Relaxed point defects in Mg3Si2Al6C8 (P21/c)

Each is one defect in a periodic cell, named by the atoms that it adds and removes. Nearby atoms may have rearranged, and its site needn't be the most stable one. Unless it was free, the lattice is the bulk crystal's, which may come from another functional.

Mg in place of one C atom (Al48C63Mg25Si16, charge -5, atomic moments summing to 0.2 μB), loosely relaxed in r2SCAN:
152
Lattice="0.0022 6.6266 -5.7066 0.0022 -6.6266 -5.7066 -22.3022 0 -0.0303" pbc="T T T"
C -9.659 -0.854 -10.53
Al -11.799 -0.826 -10.479
Mg -0.032 0.79 -10.237
Mg -8.164 0.831 -9.627
C -18.232 -0.886 -9.511
Si -16.288 -0.898 -9.522
Al -20.224 -0.792 -9.473
Mg -13.754 0.839 -9.479
C -1.549 -0.908 -9.114
Al -4.275 -0.816 -8.972
C -6.573 2.425 -8.998
Al -3.932 2.505 -8.99
C -1.656 2.579 -8.996
C -6.51 -0.75 -8.876
C -15.901 0.74 -8.729
Al -18.52 -2.521 -8.551
C -12.356 -0.812 -8.599
Al -10.204 -0.718 -8.562
Al -18.127 0.811 -8.634
Al -10.203 2.378 -8.556
C -12.365 2.488 -8.595
C -20.756 -2.576 -8.514
C -15.677 -2.394 -8.502
C -20.872 0.89 -8.425
Si -2.146 -2.43 -8.09
Al -2.138 0.791 -8.094
Al -6.044 -2.534 -7.994
C -4.023 -2.459 -8.021
Si -6.017 0.887 -7.988
C -4.137 0.85 -8.042
Al -11.843 -2.48 -7.662
C -9.699 -2.467 -7.705
C -9.393 0.828 -7.716
C -9.698 4.137 -7.712
Al -11.829 4.161 -7.679
Mg 0.003 -4.118 -7.379
Mg 0.004 2.512 -7.377
Mg -0.009 -0.825 -7.33
Mg -14.132 -1.096 -7.153
Al -12.326 0.845 -7.236
Mg -14.078 2.824 -7.101
Mg -8.139 -0.824 -6.855
Mg -8.244 -4.108 -6.839
Al -16.405 0.803 -6.829
Mg -8.162 2.477 -6.792
C -18.241 -2.512 -6.663
Si -16.338 -2.484 -6.697
C -18.405 0.828 -6.696
C -18.238 4.158 -6.658
Si -16.335 4.163 -6.693
Si -20.244 0.835 -6.584
Mg -13.759 -4.201 -6.514
Al -20.215 -2.522 -6.51
Al -20.215 4.15 -6.511
C -1.556 -2.397 -6.265
C -1.561 4.216 -6.264
C -1.679 -5.885 -6.145
Al -3.887 -5.809 -6.13
C -6.624 -5.714 -6.133
Al -4.264 -2.489 -6.111
C -1.626 0.738 -6.15
Al -4.098 0.817 -6.123
C -6.478 0.905 -6.127
Al -4.25 4.138 -6.113
C -6.521 -2.57 -6.025
C -6.525 4.065 -6.017
C -15.958 2.523 -5.851
Al -10.115 -5.795 -5.753
C -15.874 -4.037 -5.784
Al -10.199 -2.376 -5.753
Al -10.128 0.801 -5.844
Al -10.201 4.065 -5.765
C -12.381 4.196 -5.754
C -12.243 -5.792 -5.665
Al -17.992 -4.194 -5.734
C -12.377 -2.509 -5.747
C -15.967 -0.882 -5.738
C -20.832 -0.751 -5.66
Al -18.185 -0.833 -5.711
Al -18.094 2.475 -5.719
C -15.864 5.676 -5.662
Al -18.076 5.838 -5.722
C -20.888 5.881 -5.658
C -20.912 -4.226 -5.55
C -20.865 2.402 -5.558
Mg -14.444 0.861 -5.407
Al -2.123 -4.087 -5.263
Al -2.136 2.501 -5.28
C -4.142 -4.159 -5.184
Si -2.16 -0.854 -5.249
C -4.032 -0.845 -5.159
C -4.136 2.484 -5.166
Si -2.15 5.745 -5.235
C -4.032 5.787 -5.173
Al -6.063 5.852 -5.156
Si -6.026 -4.191 -5.134
Al -6.078 -0.806 -5.106
Si -6.017 2.459 -5.101
Al -12.276 -0.577 -4.989
Al -12.211 2.263 -4.978
C -9.402 -0.822 -4.881
C -9.51 2.47 -4.883
Al -11.805 -4.122 -4.772
C -9.681 -4.108 -4.824
Mg -0.009 -2.468 -4.476
Mg -0.017 0.787 -4.536
Mg -0.015 4.138 -4.476
Mg -8.206 -2.55 -3.99
Mg -8.182 0.844 -3.96
Mg -8.205 4.162 -3.995
Mg -13.779 -2.372 -3.933
Mg -13.763 4.044 -3.926
Si -20.246 -4.198 -3.75
C -18.37 -4.157 -3.831
Al -16.235 -4.092 -3.82
C -18.243 -0.881 -3.788
Si -16.322 -0.898 -3.833
C -18.374 2.46 -3.806
Al -16.268 2.555 -3.832
Al -20.214 -0.774 -3.732
Si -20.239 2.409 -3.729
C -1.553 -0.907 -3.413
C -6.586 2.416 -3.268
Al -3.915 2.509 -3.27
C -1.657 2.58 -3.295
Al -4.268 -0.811 -3.249
Al -10.208 -0.832 -3.086
C -6.515 -0.742 -3.13
C -16.008 0.753 -3.072
Al -10.216 2.501 -3.052
Mg -13.894 0.81 -3.05
C -12.274 -0.814 -2.912
C -12.288 2.484 -2.893
C -20.759 -2.573 -2.804
Al -18.5 -2.523 -2.844
C -15.694 -2.421 -2.795
Al -18.019 0.81 -2.844
C -20.902 0.892 -2.705
Si -2.151 -2.436 -2.385
Al -2.123 0.791 -2.417
Al -6.048 -2.526 -2.28
C -4.027 -2.465 -2.316
Si -6.025 0.886 -2.25
C -4.14 0.857 -2.319
C -9.687 0.831 -2.014
Al -11.772 0.829 -1.893
Mg -0.015 -0.822 -1.633
Mg -8.234 -0.839 -1.199
C -18.396 0.828 -0.957
Al -15.936 0.804 -1.046
Si -20.237 0.833 -0.858
Mg -13.759 -0.768 -0.811

Al in place of one C atom (Al49C63Mg24Si16, charge -1), loosely relaxed in r2SCAN:
152
Lattice="0.0022 6.6266 -5.7066 0.0022 -6.6266 -5.7066 -22.3022 0 -0.0303" pbc="T T T"
Mg -22.277 0.773 -10.33
Mg -14.018 0.82 -9.986
Mg -8.247 0.817 -9.959
Al -20.133 -1.031 -9.169
C -1.721 -0.966 -9.103
C -18.065 -0.819 -9.1
Si -16.18 -0.775 -9.079
C -12.475 -0.832 -9.058
Al -10.276 -0.833 -9.055
C -6.742 2.392 -9.084
C -18.214 2.503 -9.109
C -12.492 2.488 -9.056
C -6.769 -0.751 -8.963
Al -3.918 -0.816 -9.002
Al -16.197 2.471 -9.027
Al -10.269 2.487 -9.048
Al -3.891 2.468 -8.982
C -1.704 2.624 -8.974
C -20.789 -2.613 -8.174
C -15.509 0.757 -8.185
Al -17.962 -2.47 -8.134
Al -12.017 -2.488 -8.109
C -9.796 -2.487 -8.102
Al -6.106 -2.469 -8.113
C -15.653 -2.396 -8.066
Al -18.499 0.827 -8.14
Al -12.005 0.831 -8.099
C -9.835 0.827 -8.096
Si -6.09 0.826 -8.088
C -4.21 0.822 -8.064
Al -1.887 0.809 -8.064
Al -21.08 0.86 -8.105
C -4.09 -2.488 -8.044
Si -2.194 -2.507 -8.042
Mg -22.268 -4.129 -7.209
Mg -14.036 -0.804 -7.179
Mg -8.249 -0.789 -7.166
Mg -14.057 2.473 -7.158
Mg -14.034 -4.123 -7.133
Mg -8.219 -4.129 -7.119
Mg -8.241 2.454 -7.135
Mg -0.055 2.781 -7.084
Mg 0.001 -1.053 -6.987
Si -20.095 -5.731 -6.268
Al -20.101 -2.509 -6.293
Al -16.213 0.785 -6.28
C -18.195 -5.758 -6.245
Al -16.15 -5.829 -6.217
C -12.504 -5.794 -6.2
Al -10.259 -5.797 -6.201
C -6.707 -5.737 -6.215
C -12.492 -2.487 -6.204
Al -10.272 -2.483 -6.203
C -18.072 -2.442 -6.227
Si -16.166 -2.41 -6.186
C -1.566 -2.425 -6.216
C -12.495 0.827 -6.191
Al -10.279 0.828 -6.186
Al -3.894 0.793 -6.18
C -18.225 0.861 -6.207
C -6.747 0.889 -6.237
Al -20.118 4.101 -6.217
C -12.487 4.14 -6.201
Al -10.269 4.14 -6.2
Al -4.376 4.117 -6.152
C -18.078 4.164 -6.23
Si -16.178 4.199 -6.23
C -1.552 4.209 -6.237
C -1.643 -5.896 -6.116
Al -4.009 -5.818 -6.147
C -6.63 -2.573 -6.112
Al -4.361 -2.513 -6.142
C -6.629 4.051 -6.107
C -1.706 0.731 -6.046
Si -20.164 0.919 -6.012
C -20.638 5.872 -5.422
C -20.738 -4.155 -5.345
Al -17.942 -4.112 -5.297
C -15.653 -4.053 -5.323
Al -12.003 -4.141 -5.251
Al -18.358 -0.807 -5.269
Al -17.959 2.51 -5.27
C -15.656 2.572 -5.345
Si -2.18 5.717 -5.258
Al -18.274 5.832 -5.304
Al -12.008 5.8 -5.26
C -9.798 5.798 -5.255
Si -6.107 -4.203 -5.192
C -4.21 -4.172 -5.189
C -9.811 -4.139 -5.249
Al -2.165 -4.095 -5.235
C -15.559 -0.885 -5.212
C -4.094 -0.864 -5.197
Si -2.199 -0.891 -5.182
C -20.645 -0.789 -5.242
Al -12.021 -0.834 -5.248
C -9.794 -0.833 -5.247
Al -6.127 -0.776 -5.245
Si -6.114 2.405 -5.228
C -4.218 2.447 -5.217
Al -12.019 2.486 -5.243
C -9.812 2.487 -5.242
Al -2.19 2.522 -5.202
C -15.575 5.745 -5.218
Al -6.101 5.838 -5.159
C -4.083 5.764 -5.217
C -20.751 2.476 -5.093
Mg -14.049 -2.499 -4.304
Mg -8.236 -2.515 -4.305
Mg -14.056 0.795 -4.324
Mg -8.249 0.827 -4.27
Mg -0.044 0.828 -4.284
Mg -8.226 4.142 -4.29
Mg -14.041 4.17 -4.336
Mg 0.001 -2.467 -4.239
Mg -0.041 4.064 -4.192
Si -20.143 -4.011 -3.528
Si -16.181 -0.866 -3.383
C -1.558 -0.9 -3.364
C -18.072 -0.823 -3.374
C -6.689 2.407 -3.373
C -18.205 2.499 -3.363
Al -16.132 2.504 -3.379
Al -20.129 -0.758 -3.309
C -12.484 -0.831 -3.343
Al -10.271 -0.834 -3.341
C -6.638 -0.752 -3.256
Al -4.361 -0.829 -3.297
Si -20.124 2.479 -3.309
C -12.523 2.486 -3.343
Al -10.263 2.487 -3.339
Al -4.078 2.482 -3.303
C -1.643 2.542 -3.241
C -20.687 -2.487 -2.472
C -15.638 0.751 -2.481
Al -6.127 -2.561 -2.392
Al -18.246 -2.478 -2.431
Al -12.02 -2.489 -2.396
C -9.784 -2.487 -2.394
C -15.598 -2.41 -2.363
Si -2.206 -2.41 -2.365
Al -17.963 0.84 -2.439
Al -12.018 0.832 -2.399
C -9.808 0.827 -2.398
Al -2.176 0.778 -2.38
C -20.731 0.915 -2.358
C -4.097 -2.472 -2.343
C -4.213 0.829 -2.346
Si -6.112 0.868 -2.342
Mg -22.248 -0.816 -1.48
Mg -14.037 -0.833 -1.471
Mg -8.214 -0.823 -1.426

Si in place of one Mg atom (Al48C64Mg23Si17, charge +2), loosely relaxed in r2SCAN:
152
Lattice="0.0022 6.6266 -5.7066 0.0022 -6.6266 -5.7066 -22.3022 0 -0.0303" pbc="T T T"
Mg -14.09 0.752 -10.019
Mg -8.209 0.806 -10
Mg -0.008 0.802 -10.013
C -12.773 2.607 -9.184
C -18.125 -0.861 -9.058
Si -16.233 -0.904 -9.061
C -1.523 -0.9 -9.081
C -12.517 -0.793 -9.064
Al -10.323 -0.798 -9.064
C -18.229 2.45 -9.051
C -6.71 2.42 -9.091
Al -16.199 2.546 -9.066
Al -10.136 2.548 -9.079
Al -20.164 -0.782 -9.038
Al -4.279 -0.808 -9.005
C -6.638 -0.735 -8.97
Si -20.149 2.424 -8.997
Al -3.936 2.504 -9.012
C -1.617 2.574 -8.967
C -20.673 -2.583 -8.185
C -15.698 0.728 -8.162
Al -12.073 0.923 -8.159
Al -18.37 -2.519 -8.12
Al -12.059 -2.461 -8.09
Al -6.104 -2.522 -8.099
C -4.053 -2.458 -8.057
C -9.87 -2.449 -8.089
Si -2.149 -2.427 -8.059
Al -17.957 0.798 -8.112
Al -2.134 0.788 -8.095
C -9.892 0.885 -8.142
Si -6.086 0.892 -8.071
C -4.186 0.856 -8.059
C -15.616 -2.428 -8.043
C -20.774 0.896 -8.028
Mg -14.071 -4.2 -7.236
Mg -8.221 -4.162 -7.155
Mg -0.036 -4.139 -7.197
Mg -14.084 -0.787 -7.241
Mg -8.207 -0.79 -7.158
Mg -0.025 -0.78 -7.097
Mg -8.21 2.508 -7.096
Mg -0.027 2.499 -7.144
Mg -14.135 2.555 -7.13
Si -20.157 -5.795 -6.24
C -18.213 -5.782 -6.209
Al -16.194 -5.827 -6.154
C -12.511 -5.808 -6.22
Al -10.25 -5.83 -6.223
Al -3.938 -5.805 -6.153
C -6.711 -5.72 -6.237
Al -20.231 -2.505 -6.232
C -18.114 -2.497 -6.203
Si -16.247 -2.491 -6.225
Al -10.202 -2.463 -6.184
Al -4.305 -2.492 -6.156
C -1.512 -2.404 -6.228
C -18.211 0.807 -6.204
Al -16.171 0.768 -6.173
Al -3.919 0.821 -6.154
Si -20.147 0.873 -6.209
C -12.545 0.851 -6.24
Al -10.302 0.859 -6.229
C -6.718 0.917 -6.24
Al -20.167 4.083 -6.184
C -18.131 4.143 -6.189
C -12.511 4.142 -6.248
Al -4.269 4.133 -6.152
Si -16.24 4.18 -6.176
Al -10.303 4.151 -6.239
C -1.53 4.22 -6.227
C -1.618 -5.876 -6.107
C -6.625 -2.555 -6.117
C -12.643 -2.499 -6.147
C -1.629 0.748 -6.11
C -6.624 4.067 -6.118
Al -11.962 -4.19 -5.284
C -9.848 -4.144 -5.279
C -15.441 -3.987 -5.292
C -20.653 -0.753 -5.306
Al -18.448 -0.848 -5.259
Al -12.042 -0.797 -5.273
C -9.815 -0.798 -5.281
Al -18.029 2.47 -5.26
C -15.676 2.546 -5.291
Al -12.045 2.499 -5.265
C -9.836 2.506 -5.264
Al -18.356 5.803 -5.256
Al -12.04 5.792 -5.277
C -9.799 5.787 -5.255
C -20.668 5.877 -5.315
C -20.652 -4.223 -5.189
Si -6.089 -4.19 -5.219
C -4.187 -4.153 -5.209
Al -18.418 -4.138 -5.244
Al -2.132 -4.085 -5.238
Si -2.149 -0.883 -5.207
Al -6.09 -0.757 -5.247
C -4.051 -0.844 -5.207
C -20.753 2.389 -5.191
Si -6.083 2.445 -5.213
C -4.186 2.469 -5.203
Al -2.132 2.537 -5.227
C -15.611 5.717 -5.174
Si -2.148 5.749 -5.206
Al -6.093 5.848 -5.242
C -4.052 5.785 -5.203
C -15.432 -1.093 -5.121
Si -14.001 -2.727 -4.748
Mg -8.138 -2.428 -4.286
Mg -14.055 0.808 -4.261
Mg -0.013 0.8 -4.305
Mg -8.251 0.873 -4.29
Mg -22.295 4.121 -4.258
Mg -14.08 4.139 -4.316
Mg -8.243 4.152 -4.341
Mg -0.001 -2.496 -4.204
C -18.09 -0.864 -3.372
C -1.525 -0.901 -3.375
C -12.475 -0.777 -3.377
Al -10.282 -0.804 -3.371
Si -20.144 2.409 -3.36
C -18.246 2.441 -3.355
C -6.714 2.421 -3.382
Al -10.292 2.519 -3.356
Si -16.184 -0.947 -3.321
Al -20.162 -0.801 -3.308
Al -4.291 -0.812 -3.304
C -6.621 -0.744 -3.269
Al -16.21 2.52 -3.34
C -12.531 2.51 -3.346
Al -3.938 2.503 -3.297
C -1.628 2.572 -3.253
Al -12.094 -2.456 -2.471
C -20.681 -2.58 -2.448
Al -18.291 -2.508 -2.394
Al -6.086 -2.53 -2.378
C -4.05 -2.461 -2.352
C -9.784 -2.448 -2.424
Si -2.15 -2.427 -2.357
C -15.672 0.733 -2.445
Al -17.963 0.794 -2.413
Al -12.002 0.85 -2.404
C -4.189 0.85 -2.352
Al -2.138 0.78 -2.382
C -9.81 0.854 -2.418
Si -6.088 0.885 -2.367
C -15.662 -2.438 -2.279
C -20.775 0.887 -2.338
Mg -14.075 -0.837 -1.474
Mg -8.21 -0.813 -1.468
Mg -0.008 -0.82 -1.376

Si in place of one Mg atom (Al48C64Mg23Si17, charge +1, atomic moments summing to 0.5 μB), loosely relaxed in r2SCAN:
152
Lattice="0.0022 6.6266 -5.7066 0.0022 -6.6266 -5.7066 -22.3022 0 -0.0303" pbc="T T T"
Mg -14.057 0.757 -10.003
Mg -8.225 0.817 -9.969
Mg -0.004 0.812 -10.013
Si -16.23 -0.879 -9.077
C -1.523 -0.9 -9.08
C -18.129 -0.837 -9.071
C -12.51 -0.832 -9.054
Al -10.303 -0.831 -9.053
C -6.7 2.41 -9.084
C -18.235 2.477 -9.069
C -12.581 2.489 -9.116
Al -16.19 2.566 -9.091
Al -20.17 -0.763 -9.048
Al -4.289 -0.812 -9.002
C -6.626 -0.741 -8.965
Si -20.153 2.451 -9.011
Al -10.237 2.503 -9.049
Al -3.939 2.502 -9.008
C -1.623 2.575 -8.965
C -20.679 -2.564 -8.195
C -15.698 0.756 -8.185
Al -18.364 -2.498 -8.136
Al -12.053 -2.488 -8.087
C -9.854 -2.479 -8.078
Al -6.108 -2.529 -8.094
C -4.053 -2.46 -8.053
C -15.622 -2.406 -8.062
Si -2.15 -2.425 -8.06
Al -17.961 0.826 -8.133
Al -12.04 0.844 -8.116
C -9.838 0.835 -8.111
Al -2.134 0.787 -8.092
Si -6.084 0.885 -8.063
C -4.184 0.852 -8.056
C -20.788 0.917 -8.045
Mg -14.074 -4.193 -7.229
Mg -0.028 -4.124 -7.197
Mg -14.097 -0.797 -7.209
Mg -8.221 -0.79 -7.157
Mg -0.026 2.514 -7.153
Mg -8.226 -4.173 -7.138
Mg -0.021 -0.776 -7.099
Mg -14.124 2.533 -7.146
Mg -8.232 2.484 -7.114
Si -20.16 -5.775 -6.251
C -18.221 -5.764 -6.222
Al -16.194 -5.804 -6.169
C -12.508 -5.828 -6.211
Al -10.238 -5.842 -6.207
Al -3.94 -5.808 -6.151
C -6.703 -5.724 -6.229
Al -20.219 -2.479 -6.24
C -18.123 -2.478 -6.22
Al -10.207 -2.486 -6.172
Al -4.311 -2.496 -6.152
Si -16.25 -2.442 -6.239
C -1.513 -2.405 -6.229
C -18.243 0.847 -6.231
Al -16.196 0.789 -6.191
C -12.532 0.816 -6.212
Al -10.287 0.825 -6.201
Al -3.922 0.816 -6.151
Si -20.154 0.894 -6.223
C -6.711 0.907 -6.232
Al -20.171 4.1 -6.203
C -12.513 4.122 -6.234
Al -10.302 4.128 -6.235
C -18.144 4.166 -6.195
Si -16.246 4.206 -6.188
C -1.532 4.222 -6.227
C -1.62 -5.877 -6.105
C -6.62 -2.566 -6.112
C -12.621 -2.523 -6.147
C -1.634 0.747 -6.107
C -6.619 4.06 -6.111
Al -4.28 4.13 -6.148
Al -11.959 -4.214 -5.275
C -9.834 -4.162 -5.255
Al -18.411 -4.117 -5.262
C -15.466 -3.976 -5.325
Al -18.4 -0.815 -5.279
C -9.799 -0.83 -5.253
C -20.666 -0.732 -5.321
Al -18.03 2.494 -5.273
Al -12.042 2.475 -5.255
C -9.829 2.485 -5.253
C -15.691 2.573 -5.314
Al -18.366 5.825 -5.268
Al -12.035 5.772 -5.268
C -20.675 5.895 -5.326
C -20.662 -4.202 -5.203
Si -6.087 -4.195 -5.211
C -4.185 -4.157 -5.205
Al -2.133 -4.085 -5.237
C -15.56 -0.952 -5.202
Si -2.151 -0.884 -5.206
Al -12.042 -0.828 -5.24
Al -6.1 -0.772 -5.239
C -4.053 -0.849 -5.203
C -20.773 2.411 -5.2
Si -6.086 2.435 -5.21
C -4.186 2.465 -5.201
Al -2.133 2.538 -5.227
C -15.609 5.74 -5.189
Si -2.148 5.748 -5.204
C -9.795 5.766 -5.247
Al -6.098 5.845 -5.236
C -4.051 5.782 -5.199
Si -14.009 -2.73 -4.727
Mg -8.185 -2.479 -4.268
Mg -14.054 0.78 -4.269
Mg -8.247 0.845 -4.268
Mg -0.008 0.805 -4.309
Mg -22.293 4.126 -4.267
Mg -14.075 4.14 -4.321
Mg -8.242 4.128 -4.34
Mg 0.003 -2.485 -4.216
Si -16.19 -0.906 -3.361
C -1.527 -0.901 -3.376
C -18.105 -0.838 -3.381
Si -20.15 2.426 -3.373
C -6.71 2.413 -3.378
C -18.252 2.46 -3.369
Al -16.209 2.542 -3.357
Al -20.155 -0.789 -3.327
C -12.434 -0.779 -3.342
Al -10.283 -0.826 -3.341
Al -4.301 -0.814 -3.299
C -6.615 -0.748 -3.26
C -12.528 2.488 -3.338
Al -10.28 2.493 -3.345
Al -3.938 2.502 -3.295
C -1.632 2.573 -3.251
C -20.704 -2.561 -2.461
Al -12.11 -2.478 -2.461
C -15.68 0.759 -2.462
Al -18.242 -2.485 -2.403
C -9.765 -2.482 -2.411
Al -6.093 -2.536 -2.375
Si -2.153 -2.426 -2.356
Al -17.959 0.816 -2.424
Al -11.992 0.842 -2.388
C -9.781 0.838 -2.398
Al -2.137 0.78 -2.38
C -20.782 0.903 -2.351
Si -6.087 0.881 -2.358
C -4.052 -2.463 -2.348
C -15.692 -2.409 -2.295
C -4.187 0.848 -2.35
Mg -14.078 -0.836 -1.486
Mg -8.213 -0.831 -1.459
Mg -0.004 -0.817 -1.389
